Relaxed surfaces of K3Mo4O12 (R-3)

Miller indices refer to the conventional cell with roughly a = 14.2 Å, c = 10.7 Å. A slab's termination, or an adsorbate's site, needn't be the most stable one. Unless it was free, the lattice is the bulk crystal's, which may come from another functional.

A (11-20) slab (12 K, 16 Mo and 48 O atoms, net moment 12 μB), relaxed in r2SCAN+U with the first 30 atoms held:
76
Lattice="8.9446 0 0 4.2361 9.784 0 0 0 30.2541" pbc="T T F"
O 11.46 5.958 12.152
K 12.454 8.337 12.663
O 6.062 6.548 12.754
O 5.875 0.724 12.958
O 8.581 1.294 12.952
O 7.581 8.94 13.131
O 6.484 3.511 13.153
Mo 7.073 1.888 13.632
O 3.002 3.709 13.704
Mo 6.724 7.629 14.02
K 1.829 1.319 14.503
K 10.151 5.461 14.661
O 5.432 8.568 14.787
O 8.706 3.277 14.889
O 7.986 7.024 15.083
O 11.785 7.652 15.171
O 6.829 1.615 15.366
O 5.395 6.108 15.467
K 9.62 9.215 15.593
K 4.762 3.573 15.751
Mo 4.103 7.047 16.234
O 3.588 1.183 16.551
Mo 8.462 3.004 16.622
O 9.051 1.381 17.101
O 3.246 5.736 17.124
O 6.954 3.598 17.302
O 9.66 4.168 17.297
O 4.764 8.128 17.501
K 7.317 6.339 17.591
O 8.311 8.718 18.103
O 5.912 8.037 7.835
O 5.336 3.073 8.101
O 7.664 1.39 8.31
K 3.946 5.133 8.684
K 11.092 8.64 8.714
Mo 6.389 2.208 9.171
O 10.47 6.113 9.401
Mo 6.033 7.935 9.541
O 6.325 6.2 9.932
O 5.514 0.868 10.003
O 4.457 8.452 10.169
O 7.29 9.054 10.181
K 0.671 1.523 10.373
O 7.186 3.279 10.376
O 1.699 3.827 11.004
Mo 10.064 6.238 11.102
O 4.6 4.26 11.177
O 9.837 8.021 11.297
Mo 6.571 4.896 11.56
Mo 8.688 9.778 11.563
O 3.331 1.759 11.775
O 8.55 5.54 11.768
Mo 3.154 3.536 11.963
Mo 3.436 1.356 18.291
O 3.259 3.133 18.479
O 11.221 9.136 18.486
Mo 2.138 4.898 18.691
Mo 4.256 9.78 18.694
O 9.934 6.655 18.957
O 1.991 0.632 19.077
O 4.892 1.065 19.25
Mo 9.707 8.438 19.152
O 8.349 1.613 19.878
K 5.92 3.369 19.881
O 3.537 5.622 20.073
O 6.369 6.224 20.085
O 10.021 4.024 20.251
O 4.501 8.476 20.322
Mo 4.794 6.741 20.713
O 9.301 8.563 20.854
Mo 9.146 2.684 21.083
K 8.679 6.036 21.54
K 6.881 9.543 21.57
O 7.871 3.502 21.945
O 1.254 1.819 22.154
O 4.914 6.639 22.419

A (01-12) slab (18 K, 24 Mo and 72 O atoms, net moment 14 μB), relaxed in r2SCAN+U with the first 50 atoms held:
114
Lattice="8.9446 0 0 0 14.2171 0 0 0 30.0139" pbc="T T F"
K 3.51 6.019 12.068
O 4.13 12.637 12.135
O 4.6 8.488 12.222
K 2.407 10.039 12.196
Mo 0.83 13.829 12.196
O 5.432 3.895 12.299
O 0.648 12.086 12.333
O 8.311 0.579 12.45
O 7.581 5.551 12.672
O 7.306 8.493 12.791
O 2.253 0.399 12.947
K 0.675 3.089 12.946
Mo 4.236 0 13.516
Mo 8.708 7.109 13.516
K 7.797 11.128 14.085
O 6.219 13.818 14.084
O 1.166 5.724 14.24
O 0.891 8.666 14.359
O 0.161 13.638 14.581
O 7.824 2.131 14.699
O 3.041 10.323 14.732
Mo 7.643 0.388 14.835
K 6.065 4.178 14.835
O 3.873 5.729 14.809
O 4.342 1.58 14.897
K 4.963 8.198 14.963
O 2.121 3.316 15.13
O 3.708 13.036 15.171
O 7.635 6.936 15.312
Mo 2.365 5.049 15.404
O 5.632 10.707 15.648
Mo 1.749 9.556 15.671
O 0.486 10.618 16.275
Mo 4.369 11.77 16.252
Mo 3.753 2.059 16.519
O 7.428 0.173 16.611
O 3.997 3.793 16.793
O 2.41 8.289 16.752
O 1.776 5.529 17.027
K 1.155 13.127 16.96
O 2.245 1.379 17.114
K 0.053 2.93 17.088
Mo 7.42 6.721 17.088
O 7.238 4.978 17.225
O 3.077 11.003 17.191
O 5.957 7.687 17.342
O 5.227 12.659 17.564
O 4.952 1.385 17.683
O 8.843 7.508 17.839
K 7.266 10.197 17.838
O 5.233 7.638 7.393
O 1.313 12.758 7.86
O 0.99 1.379 7.999
K 3.369 9.305 8.062
Mo 1.832 14.213 8.638
Mo 6.358 7.181 8.659
K 1.223 3.903 8.992
O 8.462 6.65 9.166
O 2.333 6.612 9.433
O 3.498 13.027 9.409
O 3.227 1.46 9.476
O 1.071 9.148 9.518
K 8.439 11.342 9.6
O 5.402 3.175 9.816
O 6.238 12.857 9.944
K 7.278 1.124 9.967
Mo 0.901 7.45 9.954
O 6.76 8.706 10.018
O 4.447 10.496 10.155
O 6.025 5.96 10.332
O 1.001 14.042 10.396
Mo 4.683 12.24 10.465
Mo 4.084 2.414 10.709
O 7.999 3.626 10.715
O 2.823 3.527 11.262
Mo 6.716 4.657 11.36
Mo 6.117 9.181 11.64
O 0.886 7.319 11.756
O 4.739 1.194 11.863
O 6.354 10.894 11.918
Mo 6.385 0.026 18.361
Mo 1.897 7.075 18.4
O 7.422 1.744 18.941
O 7.923 12.97 18.946
K 5.507 4.047 19.009
O 3.861 6.743 19.032
O 6.783 6.477 19.456
O 5.535 9.233 19.679
Mo 5.332 7.471 19.797
O 1.859 8.577 19.845
K 3.572 11.069 19.848
K 3.138 1.024 19.937
O 1.297 5.693 19.867
O 8.918 10.738 20.034
O 0.809 2.751 20.09
O 5.512 14.045 20.304
O 1.577 13.074 20.396
Mo 8.836 12.701 20.509
Mo 8.024 2.016 20.656
O 3.403 3.748 20.666
Mo 1.741 4.231 20.776
Mo 0.778 9.402 21.009
O 8.163 0.279 21.275
O 7.031 3.261 21.309
O 5.198 7.246 21.521
O 8.516 8.411 21.797
K 7.651 5.891 21.929
O 7.524 12.128 21.887
Mo 5.986 13.236 21.878
O 4.786 12.006 22.105
O 1.786 10.18 22.153
O 1.202 4.446 22.391
K 6.114 9.659 22.362
O 5.851 0.104 23.176

A (12-32) slab (18 K, 24 Mo and 72 O atoms, net moment 18 μB), relaxed in r2SCAN+U with the first 46 atoms held:
114
Lattice="10.858 0 0 3.8787 16.3428 0 0 0 27.9975" pbc="T T F"
O 11.348 16.069 11.791
O 8.874 3.77 11.943
O 7.043 9.843 11.935
O 11.206 13.023 12.033
O 5.081 5.528 12.459
O 7.413 14.782 12.549
O 9.244 8.709 12.556
O 4.939 2.483 12.701
Mo 7.837 7.668 12.837
K 2.582 1.226 12.975
O 2.702 4.097 13
O 4.106 11.283 13.116
O 3.057 8.474 13.177
O 9.137 11.46 13.206
K 4.44 13.948 13.421
Mo 5.141 4.051 13.47
O 8.648 6.233 13.565
Mo 2.916 10.149 13.738
O 12.056 10.651 13.824
O 0.234 0.232 13.875
O 11.003 4.44 13.92
K 11.254 7.638 13.869
Mo 8.919 4.197 13.999
Mo 10.858 12.368 13.999
K 6.584 0.755 14.128
O 6.834 3.953 14.077
O 6.745 8.161 14.123
O 9.66 14.085 14.174
Mo 7.942 14.587 14.26
O 9.19 2.16 14.433
Mo 1.838 4.342 14.528
K 6.418 10.787 14.577
O 12.579 13.276 14.792
O 7.801 16.262 14.82
O 6.752 13.453 14.882
O 4.278 4.296 14.998
K 4.398 7.167 15.022
Mo 10 0.725 15.161
O 2.04 5.91 15.296
O 3.445 9.954 15.449
O 12.472 16.027 15.441
O 1.898 2.865 15.539
O 10.51 11.712 15.964
O 8.963 4.623 16.054
O 3.815 14.893 16.062
O 10.368 8.667 16.207
O 1.754 1.49 7.887
O 14.533 15.574 9.012
O 12.493 8.676 9.054
O 3.372 12.613 9.175
K 11.888 11.493 9.404
Mo 2.392 1.553 9.466
O 8.29 2.535 9.485
O 3.605 2.82 9.538
O 9.4 5.191 9.532
O 11.945 14.27 9.475
K 9.872 7.826 9.702
O 3.255 0.003 10.011
Mo 3.653 14.156 9.985
K 5.774 1.34 10.117
Mo 8.284 4.07 10.27
O 6.563 4.634 10.255
O 4.006 7.665 10.354
O 9.564 10.359 10.398
O 9.422 14.623 10.467
Mo 2.323 8.418 10.619
K 5.025 11.063 10.602
O 5.357 13.946 10.64
Mo 7.378 14.392 10.597
O 1.159 1.991 10.686
Mo 5.432 6.302 10.667
O 7.667 12.335 10.934
K 11.843 4.569 10.953
Mo 11.143 14.501 11.008
K 9.742 0.884 11.127
O 7.163 7.109 11.213
O 2.387 10.058 11.273
O 12.03 7.301 11.353
O 13.577 14.452 11.486
Mo 8.46 10.897 11.646
Mo 13.256 13.839 16.352
O 8.139 10.284 16.512
O 5.807 1.092 16.644
O 8.471 14.678 16.725
O 10.675 1.284 16.784
K 8.095 7.509 16.87
K 5.994 3.824 17.044
Mo 10.573 10.235 16.989
O 3.191 12.401 17.064
Mo 1.548 2.091 17.33
O 5.82 6.402 17.311
Mo 3.48 10.344 17.401
O 5.501 10.79 17.358
K 5.833 13.673 17.395
Mo 8.535 16.318 17.378
O 12.294 10.113 17.531
O 2.973 0.728 17.644
O 12.152 14.377 17.599
O 11.275 3.759 17.742
Mo 9.553 4.323 17.727
K 12.064 7.053 17.88
O 3.724 8.39 17.986
Mo 7.205 10.58 18.013
K 7.965 0.567 18.295
O 8.438 3.202 18.466
O 3.375 5.573 18.459
O 9.547 5.858 18.513
Mo 4.587 6.84 18.531
O 9.771 10.466 18.523
K 9.828 13.243 18.594
O 7.486 12.123 18.822
O 9.223 16.059 18.944
O 7.183 9.161 18.985
O 5.225 6.903 20.11

A (10-11) slab (12 K, 16 Mo and 48 O atoms, net moment 12 μB), relaxed in r2SCAN+U with the first 38 atoms held:
76
Lattice="8.9446 0 0 -2.3542 8.6292 0 0 0 32.2944" pbc="T T F"
K 3.711 6.654 12.524
Mo 0.011 7.694 12.5
O 5.957 2.337 12.601
Mo 7.42 1.397 12.939
O -0.101 2.471 13.112
O -0.233 6.111 13.257
O 1.776 0.38 13.565
O 5.47 4.89 13.573
Mo 1.882 2.464 13.807
O 7.238 0.038 14.04
O 1.988 4.549 14.048
O 1.643 7.447 14.356
O 3.865 2.457 14.501
Mo 5.288 3.532 14.674
O 6.752 2.591 15.012
Mo 1.399 5.863 15.113
K 6.644 6.903 15.089
O 1.354 2.43 15.84
K 5.443 0.242 16.026
O -0.109 5.64 15.989
O 5.073 4.361 16.258
O 2.597 5.967 16.455
O -1.668 8.575 17.016
K 7.746 3.519 17.262
Mo 2.015 2 17.448
O 3.278 0.781 17.553
O 5.128 6.999 17.648
Mo 4 5.237 17.836
O 2.872 3.476 18.025
O 7.076 1.064 18.12
Mo 5.985 8.475 18.225
K 0.254 6.956 18.411
O 0.723 1.9 18.657
O 5.403 4.507 19.218
O 2.927 6.113 19.414
K 4.911 1.603 19.647
O -0.836 4.835 19.684
O 6.646 8.045 19.833
O 4.279 5.581 7.434
K 1.756 5.598 8.303
O 6.848 6.784 8.315
Mo 5.496 5.629 8.669
O 2.862 3.158 9.029
O 6.043 4.05 9.158
O 0.801 1.23 9.542
Mo 6.296 8.164 9.93
Mo 1.591 2.735 10.141
O 0.503 4.102 10.128
O 4.853 6.549 10.108
K 4.878 1.752 10.361
O -1.279 7.496 11.217
O 7.594 0.613 11.309
K 7.333 4.63 11.649
O 1.479 7.955 11.573
O 2.39 2.496 11.727
K 1.356 3.587 20.647
Mo 6.611 4.619 20.602
O 1.236 7.829 20.563
Mo 2.697 6.953 21.026
O 4.146 8.03 21.129
O 6.261 3.042 21.299
O 3.108 1.777 21.589
O 6.006 5.998 21.6
Mo 6.145 8.074 21.787
O 2.551 5.553 22.091
O -0.799 4.421 22.278
O 8.405 1.364 22.378
O -0.922 8.009 22.596
Mo 2.942 0.438 22.736
O 2.034 8.02 22.948
Mo 7.957 2.917 23.278
K 4.117 3.601 23.385
K 0.601 5.877 23.963
O 2.828 1.244 24.241
O 6.467 2.874 24.155
O 0.257 3.211 24.436

A (21-31) slab (18 K, 24 Mo and 72 O atoms, net moment 18 μB), relaxed in r2SCAN+U with the first 67 atoms held:
114
Lattice="8.9446 0 0 -1.8819 16.3069 0 0 0 31.1617" pbc="T T F"
O 2.46 6.947 12.033
O 6.104 11.554 12.045
Mo 4.472 3.099 12.142
O 0.958 10.95 12.239
O 4.602 15.557 12.251
O 5.942 7.366 12.443
K 7.738 9.36 12.541
O 3.399 1.407 12.769
O 0.363 4.864 12.819
O 3.55 10.294 12.984
O 3.07 4.354 13.072
Mo 1.871 5.696 13.172
Mo 4.842 11.473 13.265
Mo 1.302 16.022 13.35
O 0.239 7.494 13.697
K 0.726 2.271 13.754
O 5.6 3.019 13.912
O 4.18 12.998 13.934
K 7.116 5.563 14.204
O 0.633 13.792 14.218
O 6.691 14.317 14.163
K 4.183 8.136 14.345
Mo 4.708 15.003 14.274
O -0.161 16.214 14.331
O 2.725 15.689 14.386
O 7.119 0.701 14.615
O 5.699 10.68 14.637
K 1.628 11.428 14.795
O 2.115 6.205 14.852
Mo -0.83 13.984 15.199
Mo 6.457 2.226 15.284
Mo 0.483 8.003 15.377
O -0.715 9.345 15.477
O 7.749 3.405 15.565
O 1.991 8.835 15.73
O -1.045 12.293 15.78
K 3.561 4.339 16.008
O 5.357 6.333 16.106
O 1.396 2.749 16.31
O 4.815 14.449 16.298
Mo 6.827 10.6 16.407
O 5.194 2.145 16.504
O -0.106 6.752 16.516
O -0.648 14.867 16.708
K 3.029 0.555 16.806
O 5.753 8.908 17.034
O 2.718 12.366 17.084
O 7.786 1.488 17.249
O 5.424 11.856 17.337
Mo 4.226 13.197 17.437
Mo 0.133 2.668 17.53
Mo 5.538 7.216 17.615
K 3.081 9.773 18.019
O 2.593 14.995 17.962
O 8.416 4.193 18.199
O -0.99 10.52 18.177
O 1.983 5.512 18.428
O 4.87 4.986 18.483
Mo 0 6.198 18.54
K 0.526 13.065 18.469
O 4.075 7.409 18.596
K 6.537 15.637 18.61
O 6.962 6.883 18.651
O 0.99 1.875 18.902
O 0.528 8.202 18.881
K 5.864 2.622 19.06
O 4.47 13.707 19.117
O 3.564 4.199 7.677
O 1.16 3.039 8.698
Mo 2.55 4.047 9.039
O 1.955 5.658 9.641
O 5.084 16.142 9.567
O 1.347 12.135 9.814
O 4.488 7.048 9.87
O 7.343 6.558 10.147
Mo 2.592 7.562 10.15
K 3.094 14.318 10.061
K 1.96 0.855 10.164
O 2.567 9.545 10.169
O 3.385 3.156 10.377
K 8.16 3.944 10.362
Mo 5.827 6.453 10.958
Mo 2.177 11.162 10.99
Mo 7.038 0.544 11.143
O 5.908 1.933 11.185
O 8.664 1.168 11.446
O 5.612 4.744 11.443
O 3.538 12.229 11.363
K -0.7 13.112 11.754
O 1.096 15.183 11.797
Mo 3.426 5.21 19.491
Mo -0.175 9.705 19.556
Mo 2.823 15.614 19.626
O 3.51 0.673 19.685
O 6.251 0.092 20.014
O 3.169 3.515 20.047
O 1.167 10.734 19.979
O -1.084 13.926 20.299
Mo 2.06 1.868 20.62
O -0.113 5.712 20.555
O 2.342 14.461 20.822
O 3.721 6.118 20.93
O 7.675 9.37 20.863
O 7.094 3.464 21.229
K 6.296 7.115 21.36
O 1.113 0.267 21.479
Mo -0.416 4.351 21.705
K 4.419 13.097 21.701
O 0.911 3.112 21.797
Mo -1.05 14.777 21.84
K 7.475 0.975 22.277
O 6.263 14.725 22.532
O 0.082 14.111 22.935
O 8.203 5.05 23.232

A (02-21) slab (12 K, 16 Mo and 48 O atoms, net moment 12 μB), relaxed in r2SCAN+U with the first 33 atoms held:
76
Lattice="10.858 0 0 -1.5503 10.7468 0 0 0 27.5401" pbc="T T F"
O 2.702 1.912 11.516
K 5.033 9.131 11.492
Mo 5.141 1.714 11.945
O 2.372 8.115 11.874
O 7.639 10.36 12.238
O 7.043 7.69 12.384
O 6.834 1.424 12.487
Mo 8.919 1.68 12.492
O 0.145 1.935 12.498
Mo 7.837 5.34 12.526
Mo 8.45 8.766 12.458
O 9.244 6.416 12.601
O 8.648 3.746 12.747
Mo 1.838 1.645 13.04
O 3.057 5.991 13.111
O 4.278 1.447 13.469
K 0.396 4.975 13.493
O 0.348 10.665 13.514
O 6.745 5.387 13.903
O 4.106 8.667 13.969
O 9.137 8.804 14.112
Mo 2.916 7.391 14.187
O 2.04 2.876 14.278
K 4.398 4.154 14.429
O 1.198 7.838 14.432
O 8.963 1.412 14.575
K 5.99 0.34 15.127
K 6.418 7.722 15.189
Mo 0 9.404 15.158
O 3.445 6.649 15.741
O 0.352 0.223 15.884
K 8.011 3.908 15.887
O -0.49 5.185 16.038
O 8.433 1.677 7.615
O 9.419 4.093 8.672
Mo 8.284 2.772 8.912
O 6.554 3.355 9.026
O 1.679 7.51 9.341
K 9.876 6.509 9.651
Mo 5.477 4.771 10.044
K 0.675 3.036 10.061
O 4.046 6.185 10.258
O 8.852 1.958 10.419
Mo 2.35 6.745 10.746
K 1.009 9.938 10.67
O 4.916 0.47 10.755
O 7.209 5.362 10.792
O 1.187 5.444 11.022
O 9.565 8.68 11.104
O 5.055 3.49 11.474
Mo 9.497 0.634 16.099
O 1.683 10.095 16.111
O 5.769 2.732 16.245
O 6.871 10.052 16.427
O -0.3 8.165 16.815
O 8.083 6.585 16.985
K 1.233 3.127 17.106
Mo -0.233 6.416 17.292
O 9.365 1.806 17.384
O 3.382 1.736 17.605
Mo 4.779 2.833 17.729
O 4.026 4.492 17.667
O 1.485 6.005 17.667
Mo 3.486 6.515 17.733
O 5.461 0.14 17.823
O 5.421 7.197 17.828
Mo 2.323 10.116 17.819
O 2.794 8.394 18.072
Mo 7.128 6.999 18.456
O 9.939 6.223 18.871
K 7.636 0.206 19.103
O 5.731 2.617 19.142
O 7.632 8.529 19.206
O 1.238 10.36 19.154
O 7.11 5.73 19.594
K -0.711 8.772 19.797
